Relaxed structures from a DFT study of an As dangling bond (backed by three Ga) near the interface of HfO2 on GaAs(110)

They can include metastable forms and reference structures, such as a clean host or a free molecule. Learned potentials proposed many of the starting structures, and made any amorphous part.

A periodic cell (As96Ga96H7Hf78O156, charge -1), relaxed in HSE06:
433
Lattice="11.3358 12.0234 0 -11.3358 12.0234 0 -0.0142 0.5917 27.5038" pbc="T T T"
As -4.284 12.137 0.009
As 7.055 12.135 0
Ga -3.125 14.295 0.11
Ga 8.212 14.296 0.099
As -10.079 12.129 0.307
As 1.245 12.132 0.299
As -4.433 16.398 0.291
As 6.9 16.397 0.28
As 1.336 4.038 0.439
Ga -8.496 14.069 0.441
Ga 2.832 14.069 0.434
As 1.328 16.062 0.438
Ga -2.638 10.372 0.477
Ga 8.701 10.372 0.48
Ga -2.826 6.159 0.629
Ga -8.669 10.152 0.575
Ga 2.658 10.157 0.568
Ga -2.822 18.184 0.638
As 1.288 8.081 0.718
As -3.997 8.313 0.651
As 7.342 8.314 0.654
As 1.297 20.103 0.724
Ga 2.631 6.031 0.796
Ga 2.633 18.049 0.795
As -1.517 2.175 2.19
Ga -5.478 12.212 2.213
Ga 5.854 12.21 2.199
As -1.522 14.199 2.211
Ga 0.026 0.228 2.405
As -7.017 10.243 2.377
As 4.313 10.244 2.369
Ga 0.02 12.253 2.403
As -7.028 14.142 2.423
As 4.303 14.141 2.414
Ga -5.666 16.197 2.421
Ga 5.666 16.196 2.409
Ga -0.019 4.081 2.461
As 4.326 6.209 2.503
Ga -5.629 8.238 2.508
Ga 5.706 8.241 2.507
Ga -0.021 16.104 2.466
As 4.324 18.23 2.504
As -1.376 6.135 2.562
As -1.373 10.248 2.555
As -1.375 18.16 2.573
As -1.369 22.272 2.557
Ga -0.078 8.199 2.705
Ga -0.074 20.222 2.708
Ga -2.807 14.182 4.338
Ga 8.525 14.181 4.303
As 1.474 4.154 4.411
Ga -8.454 10.242 4.411
Ga 2.876 10.243 4.403
As -9.895 12.237 4.431
As -4.246 12.196 4.366
As 1.435 12.238 4.427
As 7.087 12.194 4.35
Ga 2.926 14.183 4.446
As -4.249 16.173 4.433
As 1.47 16.175 4.417
As 7.085 16.171 4.419
Ga -2.854 6.152 4.508
Ga 2.869 6.186 4.492
As -4.223 8.195 4.501
As 7.113 8.198 4.501
Ga -2.829 10.22 4.514
Ga 8.507 10.222 4.511
Ga -8.406 14.184 4.454
Ga -2.852 18.179 4.519
Ga 2.865 18.207 4.492
As 1.479 8.21 4.556
As 1.481 20.234 4.56
As -1.397 2.182 6.337
Ga 0.041 4.174 6.403
As -7.068 10.211 6.44
As 4.261 10.208 6.431
Ga -5.629 12.199 6.395
Ga 5.699 12.196 6.374
As -1.405 14.205 6.389
Ga 0.039 16.193 6.413
Ga 5.692 16.191 6.448
Ga 0.033 0.188 6.459
As -1.387 6.179 6.466
As 4.291 6.18 6.493
Ga -5.654 8.201 6.485
Ga 0.03 8.193 6.535
Ga 5.683 8.203 6.485
As -1.38 10.2 6.494
Ga 0.029 12.214 6.458
As -7.051 14.19 6.486
As 4.281 14.19 6.476
Ga -5.637 16.189 6.465
As -1.386 18.202 6.478
As 4.285 18.204 6.493
Ga 0.032 20.215 6.54
As -1.377 22.222 6.491
As 1.472 4.186 8.389
As -4.202 12.189 8.39
As 7.131 12.182 8.362
Ga -2.794 14.207 8.445
Ga 8.526 14.205 8.354
As 1.461 16.207 8.4
As 7.103 16.204 8.45
Ga -2.815 6.188 8.464
Ga 2.885 6.187 8.511
As -4.229 8.205 8.477
As 1.46 8.181 8.517
As 7.114 8.198 8.476
Ga -8.481 10.214 8.463
Ga -2.777 10.188 8.516
Ga 2.844 10.213 8.451
Ga 8.559 10.185 8.506
As -9.915 12.203 8.497
As 1.413 12.205 8.492
Ga -8.476 14.185 8.487
Ga 2.853 14.186 8.476
As -4.23 16.199 8.472
Ga -2.808 18.205 8.481
Ga 2.874 18.208 8.513
As 1.461 20.209 8.524
As -1.348 2.204 10.332
Ga 5.692 12.187 10.338
Ga 0.073 4.201 10.374
Ga -5.624 12.202 10.38
Ga 0.075 16.21 10.399
Ga 5.639 16.203 10.44
As -1.394 6.176 10.455
As 4.285 6.199 10.534
Ga 0.061 8.149 10.536
Ga -5.678 8.235 10.462
Ga 5.671 8.225 10.461
As -7.114 10.229 10.487
As -1.332 10.167 10.522
As 4.226 10.209 10.462
As -7.081 14.176 10.499
As -1.369 14.234 10.467
As 4.263 14.176 10.476
Ga -5.679 16.189 10.47
As -1.396 18.189 10.477
As 4.27 18.235 10.535
Ga 0.061 20.156 10.541
As -1.329 22.18 10.515
Ga 0.03 12.219 10.551
Ga 0.03 24.228 10.551
As -4.014 12.213 12.249
As 7.292 12.183 12.202
Ga 8.504 14.301 12.248
As 1.535 4.167 12.336
As 1.551 16.19 12.342
Ga -2.944 6.216 12.361
As 7.039 16.217 12.436
Ga -2.935 18.231 12.401
As -4.299 8.236 12.458
As 7.039 8.226 12.468
Ga -2.755 10.126 12.523
Ga 8.578 10.119 12.504
Ga -8.6 10.199 12.499
Ga 2.762 10.196 12.481
Ga -2.764 14.322 12.509
As -4.29 16.212 12.473
As 1.47 8.107 12.566
As -9.967 12.227 12.647
As 1.408 12.214 12.602
Ga -8.421 14.148 12.595
Ga 2.923 14.151 12.566
As 1.455 20.131 12.579
Ga 2.982 6.141 12.655
Ga 2.975 18.161 12.67
Ga -5.66 12.089 13.931
Ga 5.688 12.099 13.929
As -1.313 2.336 14.198
Ga -0.003 4.495 14.154
Ga 0.01 16.39 14.181
As -1.653 6.244 14.404
Ga -0.144 8.204 14.414
As -7.183 10.225 14.413
As 4.17 10.231 14.405
As -1.626 18.21 14.425
Ga -0.174 20.197 14.421
Ga 5.652 8.246 14.517
Ga -5.676 8.253 14.511
Ga -0.186 12.287 14.537
Ga -5.64 16.191 14.541
Ga 5.7 16.177 14.523
Ga 11.122 12.222 14.63
As -6.983 14.082 14.569
As 4.354 14.079 14.553
As -1.38 14.378 14.562
As -1.492 10.215 14.657
As -1.544 22.211 14.68
As 4.291 6.188 14.762
As 4.323 18.209 14.758
H 8.975 14.424 15.289
O 1.151 5.041 15.448
O 1.181 17.123 15.39
O -4.891 11.665 15.61
O 6.481 11.689 15.601
H -4.723 8.486 15.731
H 6.606 8.464 15.739
O 7.018 16.148 15.961
O -4.328 16.164 15.98
O 0.406 8.022 16.313
O 0.4 20.074 16.315
O 0.076 0.737 16.513
O 0.149 12.63 16.467
Hf -6.974 11.945 16.62
Hf 4.367 11.943 16.615
Hf -3.01 5.619 16.727
Hf 1.572 6.264 16.822
Hf -3.005 17.619 16.75
Hf 1.553 18.303 16.806
O -2.677 7.896 17.203
O -2.678 19.917 17.22
O -2.27 3.831 17.3
Hf -1.106 9.077 17.316
Hf -1.102 21.086 17.346
O -4.808 6.3 17.43
Hf -4.121 11.599 17.383
Hf 7.229 11.619 17.386
Hf -0.997 14.277 17.386
O -2.323 15.818 17.389
O -4.801 18.331 17.445
O -8.614 10.774 17.485
O 2.743 10.767 17.479
O -8.265 13.234 17.469
O -5.489 13.211 17.478
O 3.082 13.23 17.464
O 5.854 13.223 17.469
Hf -0.954 2.34 17.64
O 3.238 7.497 17.635
Hf -4.405 14.885 17.626
Hf 6.905 14.898 17.621
O 3.231 19.532 17.621
O 2.896 4.928 17.706
O -2.83 13.302 17.652
O 8.524 13.349 17.687
O 2.877 16.965 17.692
O -5.982 10.516 17.787
O 5.372 10.525 17.775
O -2.371 10.649 17.812
O 8.975 10.667 17.814
O -6.243 15.811 17.871
O 5.072 15.813 17.851
Hf 4.641 5.948 18.012
Hf 1.298 12.211 18.046
O 0.206 17.612 18.013
Hf 4.624 17.976 17.992
O 0.254 5.568 18.067
Hf -10.046 12.216 18.063
O 1.04 14.516 18.135
O 1.073 2.478 18.208
Hf -8.13 15.059 18.386
Hf 3.164 15.069 18.36
Hf -7.648 9.311 18.475
Hf 3.702 9.309 18.473
O -2.617 5.963 18.731
O 0.043 10.45 18.683
O 0.046 22.468 18.692
O -2.625 17.983 18.759
Hf -3.924 7.57 18.914
Hf -3.912 19.597 18.929
O -0.548 13.018 19.044
O -0.711 7.964 19.052
O 10.808 12.98 19.13
O -0.714 19.976 19.07
O -6.073 7.754 19.223
O 5.271 7.761 19.233
O -4.071 11.799 19.489
O 7.257 11.805 19.49
Hf -0.793 5.957 19.641
Hf -1.993 11.741 19.567
Hf 9.328 11.71 19.596
Hf -0.79 17.922 19.648
O -0.925 3.479 19.674
O -4.191 15.244 19.671
O 7.145 15.256 19.657
O -0.888 15.633 19.78
O 2.142 9.095 19.859
O -3.691 9.271 19.868
O 7.667 9.289 19.871
O 2.142 21.111 19.868
O 2.241 3.768 20.049
O -9.41 12.72 19.989
O 1.916 12.741 19.977
O 4.314 14.189 20.04
O 2.218 15.798 20.024
O -6.433 17.266 19.992
O 4.896 17.264 19.978
O -7.009 14.181 20.052
O -7.141 10.374 20.219
O 4.201 10.367 20.211
Hf 0.711 2.43 20.431
Hf 0.149 9.187 20.366
Hf 0.672 14.474 20.379
Hf 0.148 21.192 20.38
Hf -5.065 10.497 20.637
Hf 6.271 10.495 20.641
O -4.098 6.82 20.814
O -4.105 18.872 20.84
Hf -2.568 3.407 20.924
Hf -2.563 15.461 20.928
O -2.381 13.313 20.952
O 8.935 13.292 20.974
Hf -5.815 15.49 20.97
Hf 5.509 15.49 20.955
O 0.657 6.385 21.054
O -1.231 10.63 21.072
O 0.653 18.406 21.053
O -1.222 22.644 21.093
O -1.942 5.3 21.222
Hf -7.853 12.624 21.246
Hf 3.47 12.637 21.232
Hf 5.248 18.839 21.24
Hf 5.249 6.819 21.253
O -1.976 17.369 21.255
O 3.277 7.08 21.451
O 3.281 19.1 21.451
Hf 2.261 5.171 21.565
O -5.92 12.121 21.609
O 5.406 12.121 21.602
Hf 2.256 17.189 21.561
O -1.288 8.068 21.674
Hf 3.111 9.178 21.734
O -1.286 20.101 21.699
Hf 3.113 21.195 21.741
O -6.059 8.836 21.874
O 5.273 8.842 21.883
O 0.159 1.298 22.084
O 0.898 3.7 22.118
O 0.157 13.331 22.057
O 0.921 15.718 22.118
O -4.141 16.371 22.126
O 7.208 16.362 22.111
O 1.129 8.934 22.225
O 4.094 16.299 22.242
O 1.136 20.946 22.236
O -3.823 10.854 22.337
O 7.517 10.864 22.335
O -7.241 16.303 22.253
Hf -3.175 6.267 22.571
O -8.285 11.069 22.567
O 3.047 11.074 22.553
O -8.449 13.893 22.601
O 2.899 13.889 22.609
Hf -3.188 18.304 22.598
Hf -2.149 9.595 22.729
O -5.416 14.348 22.719
O 5.921 14.35 22.709
Hf -1.666 12.945 22.846
Hf -2.148 21.618 22.751
O -2.027 3.002 22.851
Hf 9.665 12.936 22.865
O -2.033 15.031 22.851
Hf 0.19 7.26 23.052
Hf 0.185 19.278 23.061
O -5.469 6.517 23.169
O -5.477 18.549 23.185
O -3.598 8.275 23.322
O -3.606 20.314 23.35
O 1.77 5.907 23.382
Hf -5.083 12.279 23.4
Hf 6.249 12.283 23.39
O 1.771 17.932 23.38
O -1.361 6.073 23.612
O -1.368 18.104 23.639
Hf 0.954 2.413 23.742
Hf 0.966 14.43 23.721
O -1.314 11.161 23.783
O 10.021 11.16 23.804
Hf -5.535 8.658 23.901
Hf 5.789 8.659 23.914
O -7.808 8.849 23.949
O 3.518 8.859 23.948
O -3.429 13.169 24.032
O 7.901 13.171 24.036
Hf -7.119 15.068 23.969
Hf 4.218 15.067 23.964
Hf -3.751 15.213 24.007
Hf 7.584 15.213 23.999
O -1.094 8.615 24.175
O -1.09 20.64 24.192
O -5.8 10.61 24.302
O 5.531 10.615 24.296
O -3.535 5.327 24.47
Hf 3.417 11.38 24.545
O -6.748 12.978 24.49
O 4.591 12.98 24.49
O -3.541 17.349 24.49
O -0.617 1.455 24.611
Hf -7.919 11.379 24.556
O -0.613 13.479 24.591
O -9.619 12.435 24.672
O 1.714 12.43 24.661
O 2.416 3.226 24.842
O 3.997 5.046 24.792
O 2.418 15.248 24.836
O 3.999 17.071 24.78
O 0.175 4.244 24.899
O 0.177 16.269 24.901
O -5.425 15.568 25.02
O 5.914 15.569 25.013
O 0.871 7.291 25.163
Hf -5.531 17.714 25.197
Hf 5.808 17.714 25.182
O 0.878 19.313 25.169
Hf 2.021 5.259 25.284
O 0.942 9.878 25.337
Hf 2.021 17.279 25.28
O 0.954 21.902 25.344
Hf -1.532 5.099 25.365
Hf -0.042 11.679 25.383
Hf -1.528 17.118 25.381
Hf -0.034 23.699 25.399
O -5.643 7.629 25.55
O 5.679 7.631 25.564
Hf 2.534 8.549 25.67
Hf 2.544 20.566 25.671
O -2.529 3.385 25.781
O -2.529 15.401 25.79
Hf -0.614 8.582 26.075
Hf -0.604 20.602 26.088
O -7.922 10.316 26.315
O 3.405 10.323 26.307
O 3.097 6.779 26.418
O 3.106 18.796 26.419
O -1.603 6.787 26.564
O -1.337 10.439 26.591
O -1.597 18.81 26.578
O -1.326 22.46 26.604
H -7.445 14.636 26.793
H 3.884 14.638 26.788
H -4.91 8.846 26.959
H 6.43 8.846 26.962
